Relaxed structures from a DFT study of an adlayer of Cp on Rh(111)

They can include metastable forms and reference structures, such as a clean host or a free molecule. Learned potentials proposed many of the starting structures, and made any amorphous part.

A slab (C15H15Rh64), relaxed in rev-vdW-DF2 with the first 32 atoms held:
94
Lattice="10.7803 0 0 -5.3901 9.336 0 0 0 22.5" pbc="T T F"
Rh 0 1.556 6
Rh 2.695 1.556 6
Rh 5.39 1.556 6
Rh 8.085 1.556 6
Rh -1.347 3.89 6
Rh 1.347 3.89 6
Rh 4.043 3.89 6
Rh 6.738 3.89 6
Rh -2.695 6.224 6
Rh 0 6.224 6
Rh 2.695 6.224 6
Rh 5.39 6.224 6
Rh -4.043 8.558 6
Rh -1.348 8.558 6
Rh 1.348 8.558 6
Rh 4.043 8.558 6
Rh 1.347 0.778 8.2
Rh 4.043 0.778 8.2
Rh 6.738 0.778 8.2
Rh 9.433 0.778 8.2
Rh 0 3.112 8.2
Rh 2.695 3.112 8.2
Rh 5.39 3.112 8.2
Rh 8.085 3.112 8.2
Rh -1.347 5.446 8.2
Rh 1.347 5.446 8.2
Rh 4.043 5.446 8.2
Rh 6.738 5.446 8.2
Rh -2.695 7.78 8.2
Rh 0 7.78 8.2
Rh 2.695 7.78 8.2
Rh 5.39 7.78 8.2
Rh 5.368 0.004 10.345
Rh 0.017 0.001 10.377
Rh 2.683 0.002 10.374
Rh 8.087 0.023 10.37
Rh -1.339 2.337 10.382
Rh 1.359 2.344 10.401
Rh 4.023 2.329 10.384
Rh 6.734 2.337 10.374
Rh -2.693 4.663 10.383
Rh 0.002 4.653 10.404
Rh 2.698 4.673 10.376
Rh 5.392 4.666 10.383
Rh -1.359 6.998 10.357
Rh 1.346 7.001 10.352
Rh 4.043 6.996 10.37
Rh 6.722 6.995 10.39
Rh 5.383 1.545 12.493
Rh 0.008 1.565 12.509
Rh 4.059 3.864 12.543
Rh -2.714 6.213 12.502
Rh -0.033 6.249 12.495
Rh 1.312 8.595 12.488
Rh 4.03 8.584 12.491
Rh 6.741 3.887 12.587
Rh 5.328 6.196 12.637
Rh 2.626 6.329 12.608
Rh -1.333 8.536 12.577
Rh 2.691 1.529 12.741
Rh 8.08 1.536 12.698
Rh -1.318 3.902 12.707
Rh 1.41 3.921 12.66
Rh -4.069 8.521 12.668
C 7.233 3.615 14.629
C 3.801 4.325 14.565
C 2.312 4.467 14.605
C 4.413 5.688 14.582
C -1.802 8.701 14.619
C 3.375 0.824 14.707
C 1.961 1.089 14.75
C 8.795 1.823 14.716
C 7.394 2.146 14.684
C -1.23 3.094 14.72
C -2.178 4.173 14.693
C 2.051 5.909 14.659
C 3.291 6.629 14.653
C -3.146 8.091 14.651
C -4.137 9.13 14.725
H 1.099 6.331 14.991
H -3.32 7.069 14.995
H 3.395 7.666 14.979
H 9.199 0.907 15.149
H 4.134 1.49 15.118
H 6.611 1.484 15.061
H -1.968 5.168 15.092
H 1.517 1.963 15.219
H -0.237 3.177 15.159
H 4.27 3.534 15.159
H 6.435 4.087 15.209
H 5.315 5.874 15.182
H -0.974 8.234 15.165
H -5.13 9 15.158
H 1.737 3.809 15.267

A slab (C20H20Rh64), relaxed in rev-vdW-DF2 with the first 32 atoms held:
104
Lattice="10.7803 0 0 -5.3901 9.336 0 0 0 22.5" pbc="T T F"
Rh 0 1.556 6
Rh 2.695 1.556 6
Rh 5.39 1.556 6
Rh 8.085 1.556 6
Rh -1.347 3.89 6
Rh 1.347 3.89 6
Rh 4.043 3.89 6
Rh 6.738 3.89 6
Rh -2.695 6.224 6
Rh 0 6.224 6
Rh 2.695 6.224 6
Rh 5.39 6.224 6
Rh -4.043 8.558 6
Rh -1.348 8.558 6
Rh 1.348 8.558 6
Rh 4.043 8.558 6
Rh 1.347 0.778 8.2
Rh 4.043 0.778 8.2
Rh 6.738 0.778 8.2
Rh 9.433 0.778 8.2
Rh 0 3.112 8.2
Rh 2.695 3.112 8.2
Rh 5.39 3.112 8.2
Rh 8.085 3.112 8.2
Rh -1.347 5.446 8.2
Rh 1.347 5.446 8.2
Rh 4.043 5.446 8.2
Rh 6.738 5.446 8.2
Rh -2.695 7.78 8.2
Rh 0 7.78 8.2
Rh 2.695 7.78 8.2
Rh 5.39 7.78 8.2
Rh 8.078 0.003 10.373
Rh 10.771 0.007 10.369
Rh 1.343 2.334 10.373
Rh 4.05 2.315 10.38
Rh 6.726 2.339 10.41
Rh 9.416 2.356 10.38
Rh -0.005 4.661 10.409
Rh 2.693 4.664 10.37
Rh 5.383 4.672 10.372
Rh 8.076 4.675 10.369
Rh -1.352 7.001 10.373
Rh 1.355 6.983 10.38
Rh 4.031 7.007 10.41
Rh 6.721 7.024 10.38
Rh -2.7 9.329 10.408
Rh -0.002 9.332 10.37
Rh -0.01 1.595 12.521
Rh 2.693 1.554 12.492
Rh 8.075 1.57 12.493
Rh 4.064 3.872 12.528
Rh -0.002 6.221 12.492
Rh 5.38 6.238 12.493
Rh -2.705 6.263 12.521
Rh 1.369 8.54 12.53
Rh 1.33 3.888 12.631
Rh 6.72 3.89 12.629
Rh -1.366 8.557 12.627
Rh 4.025 8.558 12.631
Rh 5.399 1.527 12.762
Rh -1.375 3.922 12.765
Rh 2.704 6.195 12.762
Rh -4.071 8.59 12.764
C 9.537 0.533 14.575
C 0.007 1.281 14.578
C 2.527 3.342 14.575
C 3.799 4.051 14.583
C 6.841 5.203 14.573
C -2.688 5.949 14.578
C -0.163 8.009 14.576
C 1.106 8.721 14.586
C 1.078 0.288 14.7
C 6.167 0.808 14.705
C 7.123 3.804 14.701
C 1.457 4.288 14.7
C -1.619 4.954 14.701
C 3.475 5.474 14.703
C 4.431 8.471 14.702
C -1.237 8.951 14.697
C 4.745 0.961 14.773
C 8.584 3.645 14.775
C 2.053 5.632 14.774
C 5.893 8.314 14.775
H 8.589 0.961 14.878
H 2.423 2.308 14.884
H 5.894 5.633 14.877
H -0.266 6.974 14.881
H 0.093 2.231 15.101
H 4.665 3.651 15.105
H -2.601 6.898 15.101
H 1.973 8.324 15.107
H 2.017 0.554 15.168
H 6.865 1.489 15.174
H 6.44 3.146 15.227
H 0.547 4.027 15.228
H -0.681 5.22 15.171
H 4.175 6.154 15.171
H 3.749 7.812 15.228
H -2.148 8.689 15.222
H 4.257 1.769 15.311
H 9.042 2.822 15.316
H 1.57 6.442 15.313
H 6.352 7.492 15.316

A slab (C20H20Rh64), relaxed in rev-vdW-DF2 with the first 32 atoms held:
104
Lattice="10.7803 0 0 -5.3901 9.336 0 0 0 22.5" pbc="T T F"
Rh 0 1.556 6
Rh 2.695 1.556 6
Rh 5.39 1.556 6
Rh 8.085 1.556 6
Rh -1.347 3.89 6
Rh 1.347 3.89 6
Rh 4.043 3.89 6
Rh 6.738 3.89 6
Rh -2.695 6.224 6
Rh 0 6.224 6
Rh 2.695 6.224 6
Rh 5.39 6.224 6
Rh -4.043 8.558 6
Rh -1.348 8.558 6
Rh 1.348 8.558 6
Rh 4.043 8.558 6
Rh 1.347 0.778 8.2
Rh 4.043 0.778 8.2
Rh 6.738 0.778 8.2
Rh 9.433 0.778 8.2
Rh 0 3.112 8.2
Rh 2.695 3.112 8.2
Rh 5.39 3.112 8.2
Rh 8.085 3.112 8.2
Rh -1.347 5.446 8.2
Rh 1.347 5.446 8.2
Rh 4.043 5.446 8.2
Rh 6.738 5.446 8.2
Rh -2.695 7.78 8.2
Rh 0 7.78 8.2
Rh 2.695 7.78 8.2
Rh 5.39 7.78 8.2
Rh 5.379 0.018 10.373
Rh 8.073 0.006 10.381
Rh 1.345 2.327 10.363
Rh 4.031 2.325 10.402
Rh 6.723 2.34 10.375
Rh 9.424 2.333 10.357
Rh -2.706 4.686 10.373
Rh -0.012 4.674 10.381
Rh 2.696 4.651 10.374
Rh 5.39 4.654 10.42
Rh -1.363 7.008 10.375
Rh 1.339 7.001 10.357
Rh 4.04 6.995 10.363
Rh 6.726 6.993 10.402
Rh -2.695 9.322 10.42
Rh 5.391 9.319 10.374
Rh -0.026 1.545 12.481
Rh -1.376 3.893 12.474
Rh 2.669 6.213 12.481
Rh 1.319 8.562 12.474
Rh 2.639 1.519 12.646
Rh 8.089 1.541 12.64
Rh 5.4 1.587 12.626
Rh 3.982 3.843 12.619
Rh 1.294 3.898 12.626
Rh 0.004 6.209 12.64
Rh 5.334 6.187 12.646
Rh -2.685 6.255 12.626
Rh -4.104 8.511 12.619
Rh 3.989 8.566 12.626
Rh 6.733 3.917 12.654
Rh -1.352 8.584 12.654
C 7.364 1.319 14.65
C 1.565 1.8 14.608
C 6.06 2.001 14.637
C 8.411 2.295 14.634
C 0.942 3.125 14.605
C 3.291 3.424 14.633
C 7.795 3.618 14.633
C 1.986 4.103 14.646
C -0.721 5.986 14.65
C 4.259 6.468 14.608
C -2.025 6.67 14.637
C 0.326 6.963 14.634
C 3.637 7.793 14.605
C 5.986 8.092 14.633
C -0.289 8.285 14.633
C 4.681 8.771 14.646
C 2.983 1.983 14.672
C 6.375 3.443 14.674
C 5.678 6.651 14.672
C -1.71 8.111 14.674
H 1.07 0.94 15.038
H 9.402 2.127 15.038
H -0.048 3.288 15.014
H -2.489 4.483 15.048
H 3.765 5.608 15.037
H 1.317 6.794 15.038
H 2.647 7.956 15.014
H 0.206 9.151 15.048
H 7.495 0.329 15.074
H 9.935 0.421 15.076
H -0.59 4.997 15.074
H 1.849 5.089 15.076
H 3.629 1.266 15.161
H 5.729 4.162 15.163
H 6.324 5.934 15.161
H -2.356 8.83 15.163
H 5.292 1.647 15.327
H 4.065 3.784 15.312
H -2.793 6.316 15.326
H -4.02 8.452 15.312

A slab (C20H20Rh64), relaxed in rev-vdW-DF2 with the first 32 atoms held:
104
Lattice="10.7803 0 0 -5.3901 9.336 0 0 0 22.5" pbc="T T F"
Rh 0 1.556 6
Rh 2.695 1.556 6
Rh 5.39 1.556 6
Rh 8.085 1.556 6
Rh -1.347 3.89 6
Rh 1.347 3.89 6
Rh 4.043 3.89 6
Rh 6.738 3.89 6
Rh -2.695 6.224 6
Rh 0 6.224 6
Rh 2.695 6.224 6
Rh 5.39 6.224 6
Rh -4.043 8.558 6
Rh -1.348 8.558 6
Rh 1.348 8.558 6
Rh 4.043 8.558 6
Rh 1.347 0.778 8.2
Rh 4.043 0.778 8.2
Rh 6.738 0.778 8.2
Rh 9.433 0.778 8.2
Rh 0 3.112 8.2
Rh 2.695 3.112 8.2
Rh 5.39 3.112 8.2
Rh 8.085 3.112 8.2
Rh -1.347 5.446 8.2
Rh 1.347 5.446 8.2
Rh 4.043 5.446 8.2
Rh 6.738 5.446 8.2
Rh -2.695 7.78 8.2
Rh 0 7.78 8.2
Rh 2.695 7.78 8.2
Rh 5.39 7.78 8.2
Rh 1.349 2.333 10.357
Rh 4.042 2.328 10.382
Rh 6.739 2.333 10.357
Rh 9.432 2.328 10.381
Rh -2.687 4.682 10.371
Rh 0 4.676 10.358
Rh 2.703 4.683 10.371
Rh 5.39 4.676 10.358
Rh -4.034 7.013 10.422
Rh -1.338 7.005 10.405
Rh 1.356 7.013 10.421
Rh 4.053 7.005 10.405
Rh -2.701 9.328 10.377
Rh -0.014 9.323 10.372
Rh 2.689 9.328 10.377
Rh 5.376 9.323 10.371
Rh -0.002 1.541 12.476
Rh 5.389 1.541 12.477
Rh 1.357 3.886 12.483
Rh 6.747 3.886 12.483
Rh 2.694 1.579 12.636
Rh 8.084 1.579 12.636
Rh -1.335 3.848 12.624
Rh 4.054 3.848 12.625
Rh -2.631 6.203 12.615
Rh 0.055 6.204 12.649
Rh 2.759 6.203 12.615
Rh -1.399 8.565 12.629
Rh 3.991 8.564 12.629
Rh 5.445 6.204 12.65
Rh -4.082 8.552 12.655
Rh 1.309 8.552 12.655
C 1.03 0.293 14.627
C 6.42 0.295 14.627
C 1.867 1.489 14.626
C 7.258 1.49 14.626
C -0.505 3.944 14.608
C 4.884 3.943 14.608
C -1.875 4.359 14.642
C 3.515 4.359 14.643
C 0.331 5.146 14.613
C 5.72 5.145 14.613
C -1.94 5.827 14.63
C 3.45 5.828 14.63
C -2.092 8.938 14.64
C 3.298 8.938 14.64
C 3.236 1.072 14.652
C 8.627 1.073 14.651
C -0.538 6.282 14.672
C 4.851 6.282 14.672
C -3.496 8.487 14.677
C 1.893 8.489 14.677
H 0.033 0.29 15.041
H 5.423 0.293 15.042
H 1.515 2.433 15.027
H 6.906 2.434 15.027
H -0.153 3.005 15.021
H 5.235 3.005 15.022
H 1.32 5.148 15.049
H 6.71 5.147 15.049
H 4.026 1.682 15.078
H 9.417 1.682 15.077
H 2.727 3.747 15.068
H 8.118 3.747 15.067
H -0.242 7.202 15.16
H 5.148 7.201 15.161
H -3.797 7.571 15.169
H 1.593 7.572 15.169
H -2.64 6.316 15.308
H 2.75 6.317 15.309
H -1.401 8.452 15.33
H 3.989 8.451 15.329

A slab (C20H20Rh64), relaxed in rev-vdW-DF2 with the first 32 atoms held:
104
Lattice="10.7803 0 0 -5.3901 9.336 0 0 0 22.5" pbc="T T F"
Rh 0 1.556 6
Rh 2.695 1.556 6
Rh 5.39 1.556 6
Rh 8.085 1.556 6
Rh -1.347 3.89 6
Rh 1.347 3.89 6
Rh 4.043 3.89 6
Rh 6.738 3.89 6
Rh -2.695 6.224 6
Rh 0 6.224 6
Rh 2.695 6.224 6
Rh 5.39 6.224 6
Rh -4.043 8.558 6
Rh -1.348 8.558 6
Rh 1.348 8.558 6
Rh 4.043 8.558 6
Rh 1.347 0.778 8.2
Rh 4.043 0.778 8.2
Rh 6.738 0.778 8.2
Rh 9.433 0.778 8.2
Rh 0 3.112 8.2
Rh 2.695 3.112 8.2
Rh 5.39 3.112 8.2
Rh 8.085 3.112 8.2
Rh -1.347 5.446 8.2
Rh 1.347 5.446 8.2
Rh 4.043 5.446 8.2
Rh 6.738 5.446 8.2
Rh -2.695 7.78 8.2
Rh 0 7.78 8.2
Rh 2.695 7.78 8.2
Rh 5.39 7.78 8.2
Rh 0.01 0.026 10.382
Rh 2.698 0.009 10.41
Rh 8.082 0.002 10.37
Rh 1.347 2.342 10.371
Rh 4.042 2.34 10.37
Rh 6.733 2.334 10.371
Rh 9.428 2.331 10.41
Rh 8.07 4.65 10.382
Rh -0.003 4.67 10.37
Rh 2.705 4.694 10.382
Rh 5.393 4.677 10.41
Rh -4.043 7.008 10.37
Rh -1.352 7.002 10.371
Rh 1.343 6.999 10.41
Rh 4.042 7.01 10.371
Rh -0.015 9.318 10.382
Rh 5.356 1.546 12.514
Rh -1.36 3.893 12.491
Rh 1.345 3.934 12.513
Rh 4.037 3.906 12.493
Rh -2.729 6.214 12.514
Rh -4.048 8.574 12.493
Rh 1.335 8.561 12.491
Rh 4.04 8.602 12.513
Rh 2.7 1.558 12.639
Rh 8.087 1.558 12.647
Rh 0.002 6.226 12.648
Rh 5.395 6.226 12.639
Rh 0.018 1.592 12.771
Rh 6.721 3.868 12.766
Rh 2.714 6.26 12.77
Rh -1.364 8.536 12.766
C 6.895 1.028 14.579
C 5.62 1.736 14.572
C 2.574 2.888 14.572
C 1.323 3.635 14.572
C -1.19 5.697 14.579
C -2.465 6.404 14.572
C 5.27 7.555 14.572
C 4.019 8.302 14.572
C 2.29 1.489 14.709
C 7.961 1.976 14.714
C 0.253 2.643 14.701
C 5.943 3.16 14.7
C 4.986 6.157 14.708
C -0.124 6.644 14.715
C 2.949 7.31 14.701
C -2.143 7.828 14.7
C 0.828 1.333 14.784
C 7.363 3.319 14.782
C 3.523 6.001 14.784
C -0.722 7.987 14.783
H 3.52 3.318 14.883
H -1.088 4.664 14.894
H -4.565 7.985 14.883
H 1.606 9.332 14.895
H 4.755 1.337 15.096
H 1.236 4.588 15.088
H -3.33 6.005 15.096
H 3.932 9.255 15.088
H 2.97 0.834 15.242
H 8.871 1.718 15.244
H -0.686 2.913 15.166
H 5.239 3.839 15.164
H 5.666 5.501 15.241
H 0.786 6.386 15.245
H 2.01 7.58 15.166
H -2.847 8.507 15.163
H 0.369 0.514 15.33
H 7.844 4.131 15.32
H 3.064 5.182 15.33
H -0.242 8.8 15.32
